Relaxed structures from a DFT study of perovskite SrTiO3 with 1 Hf for Ti in 4 formula units; (001) film at +1% biaxial strain

They can include metastable forms, forms that only their symmetry keeps from distorting, and reference structures, such as a clean host or a free molecule. Many lattices were held, and may come from another functional. Learned potentials proposed many of the starting structures, and made any amorphous part.

A crystal, started in the perovskite structure (1 Hf, 12 O, 4 Sr and 3 Ti atoms), relaxed in PBEsol while clamped as a (001) film:
20
Lattice="3.9811 3.9811 0 3.9811 -3.9811 0 0.0097 -0.0066 -7.8485" pbc="T T T"
O 6.268 -0.05 -6.065
O 3.967 1.739 -6.08
Ti 5.983 -1.959 -6.005
Hf 2.007 -1.963 -5.928
O 4.079 -1.741 -5.724
O 1.79 0.063 -5.739
Sr 3.946 -3.886 -3.941
Sr 3.925 0.1 -3.945
O 5.871 1.789 -3.885
O 2.234 2.132 -3.916
O 4.052 -1.994 -2.161
Ti 5.92 -1.876 -2.072
O 2.047 -0.011 -2.132
Ti 1.928 -1.884 -2.004
O 5.997 -0.016 -1.831
O 4.045 2.02 -1.815
Sr 3.982 -3.92 -0.125
O 2.243 -1.847 -0.1
Sr 3.98 0.033 -0.127
O 1.857 1.849 -0.024

A crystal, started in the perovskite structure (1 Hf, 12 O, 4 Sr and 3 Ti atoms), relaxed in r2SCAN+rVV10 while clamped as a (001) film:
20
Lattice="3.9851 3.9851 0 3.9851 -3.9851 0 0.0113 -0.0087 -7.8624" pbc="T T T"
O 6.261 -0.047 -6.056
O 3.97 1.757 -6.074
Ti 5.994 -1.964 -6.009
Hf 2.013 -1.968 -5.938
O 4.081 -1.745 -5.761
O 1.795 0.065 -5.78
Sr 3.961 -3.908 -3.943
Sr 3.948 0.085 -3.944
O 5.889 1.827 -3.896
O 2.208 2.116 -3.926
O 4.054 -2.002 -2.146
Ti 5.93 -1.887 -2.07
O 2.054 -0.01 -2.117
Ti 1.936 -1.891 -2.007
O 5.996 -0.015 -1.862
O 4.048 2.027 -1.841
Sr 3.99 -3.93 -0.117
O 2.217 -1.865 -0.101
Sr 3.986 0.03 -0.118
O 1.876 1.875 -0.027

A crystal, started in the perovskite structure (1 Hf, 12 O, 4 Sr and 3 Ti atoms), relaxed in LDA while clamped as a (001) film:
20
Lattice="3.9419 3.9419 0 3.9419 -3.9419 0 0.0212 -0.0177 -7.7759" pbc="T T T"
O 6.243 -0.057 -6.01
O 3.933 1.688 -6.034
Hf 1.997 -1.953 -5.874
Ti 5.936 -1.948 -5.933
O 4.047 -1.7 -5.667
O 1.748 0.059 -5.693
Sr 3.913 -3.858 -3.894
Sr 3.896 0.091 -3.895
O 5.808 1.768 -3.851
O 2.222 2.103 -3.89
O 4.004 -1.97 -2.151
O 2.022 -0.003 -2.113
Ti 1.923 -1.881 -1.985
Ti 5.875 -1.874 -2.04
O 5.94 -0.008 -1.821
O 3.998 1.998 -1.796
Sr 3.952 -3.89 -0.123
O 2.229 -1.827 -0.103
Sr 3.953 0.02 -0.126
O 5.768 -2.1 -0.033
